Relaxed structures from a DFT study of MeOH adsorbed on bare Al(111)

They can include metastable forms and reference structures, such as a clean host or a free molecule. Learned potentials proposed many of the starting structures, and made any amorphous part.

The free adsorbate (CH4O), relaxed in r2SCAN+rVV10:
6
CH4O
C -0.36 0.027 -0.024
O 0.944 -0.423 -0.359
H -0.651 -0.27 0.989
H -0.458 1.114 -0.119
H -1.043 -0.441 -0.73
H 1.567 -0.008 0.242

A slab (Al64CH4O), relaxed in r2SCAN+rVV10 with the first 32 atoms held:
70
Lattice="11.281 0 0 -5.6405 9.7697 0 0 0 24" pbc="T T F"
Al 0 1.628 5
Al 2.82 1.628 5
Al 5.641 1.628 5
Al 8.461 1.628 5
Al -1.41 4.071 5
Al 1.41 4.071 5
Al 4.23 4.071 5
Al 7.051 4.071 5
Al -2.82 6.513 5
Al 0 6.513 5
Al 2.82 6.513 5
Al 5.641 6.513 5
Al -4.23 8.956 5
Al -1.41 8.956 5
Al 1.41 8.956 5
Al 4.23 8.956 5
Al 1.41 0.814 7.303
Al 4.23 0.814 7.303
Al 7.051 0.814 7.303
Al 9.871 0.814 7.303
Al 0 3.257 7.303
Al 2.82 3.257 7.303
Al 5.641 3.257 7.303
Al 8.461 3.257 7.303
Al -1.41 5.699 7.303
Al 1.41 5.699 7.303
Al 4.23 5.699 7.303
Al 7.051 5.699 7.303
Al -2.82 8.141 7.303
Al 0 8.141 7.303
Al 2.82 8.141 7.303
Al 5.641 8.141 7.303
Al 8.446 0.011 9.625
Al 11.267 0.012 9.621
Al 1.394 2.448 9.62
Al 7.041 2.445 9.627
Al 9.861 2.448 9.63
Al 4.216 2.454 9.621
Al -0.014 4.888 9.619
Al 2.805 4.892 9.621
Al 5.628 4.891 9.619
Al 8.452 4.89 9.624
Al 1.405 7.333 9.62
Al 4.216 7.338 9.621
Al 7.031 7.336 9.618
Al -1.419 7.35 9.624
Al -2.817 9.767 9.635
Al -0.028 9.764 9.642
Al 2.806 1.649 11.93
Al 5.626 1.653 11.934
Al -2.846 6.522 11.926
Al -0.007 6.518 11.92
Al 2.81 6.521 11.95
Al 5.618 6.523 11.948
Al -4.26 8.962 11.931
Al 1.405 8.964 11.941
Al -0.018 1.642 11.957
Al 8.451 1.641 11.963
Al -1.423 4.08 11.958
Al 1.396 4.082 11.951
Al 4.213 4.087 11.952
Al 7.035 4.083 11.954
Al 4.213 8.967 11.952
Al -1.434 8.946 12.168
O -1.428 9.121 14.207
H 4.671 0.185 14.402
H -1.631 7.221 14.922
H 0.026 7.867 15.046
C -1.034 8.099 15.157
H -1.259 8.45 16.163

A slab (Al64CH4O), relaxed in r2SCAN+rVV10 with the first 32 atoms held:
70
Lattice="11.281 0 0 -5.6405 9.7697 0 0 0 24" pbc="T T F"
Al 0 1.628 5
Al 2.82 1.628 5
Al 5.641 1.628 5
Al 8.461 1.628 5
Al -1.41 4.071 5
Al 1.41 4.071 5
Al 4.23 4.071 5
Al 7.051 4.071 5
Al -2.82 6.513 5
Al 0 6.513 5
Al 2.82 6.513 5
Al 5.641 6.513 5
Al -4.23 8.956 5
Al -1.41 8.956 5
Al 1.41 8.956 5
Al 4.23 8.956 5
Al 1.41 0.814 7.303
Al 4.23 0.814 7.303
Al 7.051 0.814 7.303
Al 9.871 0.814 7.303
Al 0 3.257 7.303
Al 2.82 3.257 7.303
Al 5.641 3.257 7.303
Al 8.461 3.257 7.303
Al -1.41 5.699 7.303
Al 1.41 5.699 7.303
Al 4.23 5.699 7.303
Al 7.051 5.699 7.303
Al -2.82 8.141 7.303
Al 0 8.141 7.303
Al 2.82 8.141 7.303
Al 5.641 8.141 7.303
Al 2.823 0 9.626
Al 8.448 0.009 9.625
Al 11.266 0.012 9.618
Al 1.394 2.45 9.623
Al 7.045 2.446 9.619
Al 9.865 2.448 9.632
Al 4.214 2.455 9.615
Al -2.823 4.89 9.622
Al -0.015 4.892 9.63
Al 2.803 4.893 9.622
Al 5.628 4.893 9.617
Al 1.4 7.331 9.631
Al 4.215 7.337 9.622
Al 7.033 7.333 9.613
Al -1.415 7.354 9.643
Al -0.026 9.762 9.634
Al 2.808 1.646 11.933
Al 5.628 1.649 11.917
Al 4.214 4.085 11.945
Al 7.039 4.079 11.942
Al -2.842 6.515 11.92
Al 5.621 6.521 11.947
Al -4.253 8.958 11.914
Al 1.402 8.959 11.943
Al -0.016 1.636 11.96
Al 8.45 1.635 11.962
Al -1.422 4.073 11.967
Al 1.397 4.077 11.959
Al -0.006 6.511 11.957
Al 2.812 6.517 11.954
Al 4.216 8.963 11.956
Al -1.439 8.979 12.167
O -1.284 8.897 14.205
H -0.732 8.122 14.399
H 2.725 0.131 14.904
H -3.03 8.13 15.069
C -2.371 8.995 15.157
H -1.954 9.073 16.159

A slab (Al64CH4O), relaxed in rev-vdW-DF2 with the first 32 atoms held:
70
Lattice="11.4311 0 0 -5.7155 9.8996 0 0 0 24.3192" pbc="T T F"
Al 0 1.65 5.066
Al 2.857 1.65 5.066
Al 5.716 1.65 5.066
Al 8.573 1.65 5.066
Al -1.429 4.125 5.066
Al 1.429 4.125 5.066
Al 4.286 4.125 5.066
Al 7.145 4.125 5.066
Al -2.857 6.6 5.066
Al 0 6.6 5.066
Al 2.857 6.6 5.066
Al 5.716 6.6 5.066
Al -4.286 9.075 5.066
Al -1.429 9.075 5.066
Al 1.429 9.075 5.066
Al 4.286 9.075 5.066
Al 1.429 0.825 7.4
Al 4.286 0.825 7.4
Al 7.145 0.825 7.4
Al 10.002 0.825 7.4
Al 0 3.3 7.4
Al 2.858 3.3 7.4
Al 5.716 3.3 7.4
Al 8.573 3.3 7.4
Al -1.429 5.775 7.4
Al 1.429 5.775 7.4
Al 4.286 5.775 7.4
Al 7.145 5.775 7.4
Al -2.857 8.249 7.4
Al 0 8.249 7.4
Al 2.858 8.249 7.4
Al 5.716 8.249 7.4
Al -1.415 2.464 9.744
Al 8.571 4.949 9.747
Al 0.014 4.963 9.743
Al 2.87 9.89 9.747
Al 1.438 2.466 9.755
Al 4.292 2.467 9.753
Al 7.148 2.471 9.752
Al 2.875 4.941 9.755
Al 5.724 4.947 9.753
Al -4.274 7.425 9.755
Al -1.403 7.411 9.777
Al 1.421 7.406 9.753
Al 4.298 7.423 9.753
Al -5.702 9.893 9.762
Al -2.851 9.888 9.758
Al 0 9.898 9.758
Al 0.021 1.642 12.127
Al 2.879 1.64 12.129
Al 5.733 1.643 12.131
Al 8.591 1.64 12.116
Al -1.419 4.114 12.062
Al 1.457 4.11 12.104
Al 4.313 4.111 12.121
Al 7.16 4.114 12.127
Al -2.841 6.588 12.112
Al 2.891 6.588 12.105
Al 5.741 6.591 12.125
Al -4.272 9.07 12.133
Al -1.411 9.072 12.129
Al 1.442 9.07 12.083
Al 4.308 9.066 12.127
Al 0.041 6.562 12.328
O 0.008 6.762 14.393
H -0.554 7.553 14.555
H 0.353 4.874 15.116
H -1.368 5.381 15.201
C -0.326 5.705 15.338
H -0.156 6.071 16.358

A slab (Al64CH4O), relaxed in vdW-DF2 with the first 32 atoms held:
70
Lattice="11.5698 0 0 -5.7849 10.0198 0 0 0 24.6144" pbc="T T F"
Al 0 1.67 5.128
Al 2.892 1.67 5.128
Al 5.785 1.67 5.128
Al 8.678 1.67 5.128
Al -1.446 4.175 5.128
Al 1.446 4.175 5.128
Al 4.338 4.175 5.128
Al 7.231 4.175 5.128
Al -2.892 6.68 5.128
Al 0 6.68 5.128
Al 2.892 6.68 5.128
Al 5.785 6.68 5.128
Al -4.338 9.185 5.128
Al -1.446 9.185 5.128
Al 1.446 9.185 5.128
Al 4.338 9.185 5.128
Al 1.446 0.835 7.49
Al 4.338 0.835 7.49
Al 7.231 0.835 7.49
Al 10.124 0.835 7.49
Al 0 3.34 7.49
Al 2.892 3.34 7.49
Al 5.785 3.34 7.49
Al 8.678 3.34 7.49
Al -1.446 5.845 7.49
Al 1.446 5.845 7.49
Al 4.338 5.845 7.49
Al 7.231 5.845 7.49
Al -2.892 8.349 7.49
Al 0 8.349 7.49
Al 2.892 8.349 7.49
Al 5.785 8.349 7.49
Al -1.42 2.486 9.865
Al 1.47 2.488 9.872
Al 4.359 2.487 9.875
Al 7.248 2.492 9.874
Al -2.879 5.002 9.872
Al 0.027 5.02 9.858
Al 2.924 4.992 9.877
Al 5.808 4.998 9.874
Al -4.311 7.506 9.874
Al -1.408 7.495 9.891
Al 1.449 7.487 9.866
Al 4.364 7.504 9.87
Al -5.757 10.004 9.879
Al -2.87 9.998 9.879
Al 0.013 10.006 9.884
Al 2.918 10.003 9.867
Al -1.411 4.159 12.222
Al 1.48 9.159 12.242
Al 2.935 1.644 12.287
Al 5.822 1.646 12.294
Al 8.715 1.647 12.28
Al 0.043 1.651 12.28
Al 4.385 4.149 12.277
Al 1.493 4.152 12.258
Al 7.267 4.151 12.29
Al -2.847 6.657 12.276
Al 2.944 6.657 12.261
Al 5.834 6.659 12.282
Al -4.298 9.165 12.289
Al -1.404 9.156 12.302
Al 4.383 9.164 12.28
Al 0.066 6.632 12.564
O 0.054 6.803 14.728
H -0.517 7.565 14.95
H 0.528 4.926 15.438
H -1.202 5.34 15.61
C -0.179 5.708 15.7
H 0.02 6.082 16.703

A slab (Al64CH4O), relaxed in RPBE with the first 32 atoms held:
70
Lattice="11.4942 0 0 -5.7471 9.9543 0 0 0 24.4536" pbc="T T F"
Al 0 1.659 5.095
Al 2.873 1.659 5.095
Al 5.748 1.659 5.095
Al 8.621 1.659 5.095
Al -1.437 4.148 5.095
Al 1.437 4.148 5.095
Al 4.31 4.148 5.095
Al 7.184 4.148 5.095
Al -2.873 6.636 5.095
Al 0 6.636 5.095
Al 2.873 6.636 5.095
Al 5.748 6.636 5.095
Al -4.31 9.125 5.095
Al -1.437 9.125 5.095
Al 1.437 9.125 5.095
Al 4.31 9.125 5.095
Al 1.437 0.829 7.441
Al 4.31 0.829 7.441
Al 7.184 0.829 7.441
Al 10.058 0.829 7.441
Al 0 3.319 7.441
Al 2.873 3.319 7.441
Al 5.748 3.319 7.441
Al 8.621 3.319 7.441
Al -1.437 5.807 7.441
Al 1.437 5.807 7.441
Al 4.31 5.807 7.441
Al 7.184 5.807 7.441
Al -2.873 8.295 7.441
Al 0 8.295 7.441
Al 2.873 8.295 7.441
Al 5.748 8.295 7.441
Al 5.744 0 9.802
Al -1.428 2.484 9.79
Al 1.441 2.484 9.795
Al 4.312 2.483 9.796
Al 7.185 2.487 9.796
Al 0.008 4.994 9.801
Al 2.883 4.971 9.796
Al 5.752 4.977 9.795
Al 8.619 4.978 9.796
Al 1.423 7.449 9.804
Al -4.301 7.468 9.796
Al -1.414 7.454 9.825
Al 4.316 7.466 9.792
Al -5.738 9.95 9.8
Al -2.87 9.946 9.799
Al 2.88 9.948 9.791
Al -1.433 4.14 12.131
Al 2.895 6.63 12.145
Al 1.445 9.125 12.135
Al 0.013 1.652 12.163
Al 2.885 1.653 12.166
Al 5.756 1.657 12.173
Al 8.631 1.653 12.161
Al 1.453 4.138 12.152
Al 4.327 4.139 12.159
Al 7.191 4.142 12.17
Al -2.865 6.63 12.161
Al 5.762 6.632 12.162
Al -4.302 9.122 12.17
Al -1.428 9.126 12.174
Al 4.324 9.12 12.163
Al 0.024 6.61 12.407
O 0.033 6.843 14.598
H -0.512 7.645 14.725
H 0.309 4.978 15.419
H -1.386 5.559 15.508
C -0.329 5.847 15.604
H -0.127 6.253 16.605

The free adsorbate (CH4O), relaxed in rev-vdW-DF2:
6
CH4O
C -0.362 0.028 -0.024
O 0.948 -0.426 -0.361
H -0.656 -0.272 0.997
H -0.461 1.123 -0.119
H -1.049 -0.445 -0.736
H 1.581 -0.008 0.243

The free adsorbate (CH4O), relaxed in vdW-DF2:
6
CH4O
C -0.375 0.032 -0.021
O 0.959 -0.429 -0.362
H -0.659 -0.268 0.991
H -0.465 1.117 -0.117
H -1.047 -0.442 -0.732
H 1.588 -0.009 0.242

The free adsorbate (CH4O), relaxed in RPBE:
6
CH4O
C -0.364 0.028 -0.024
O 0.955 -0.429 -0.364
H -0.658 -0.271 0.998
H -0.462 1.124 -0.119
H -1.051 -0.445 -0.736
H 1.58 -0.007 0.244
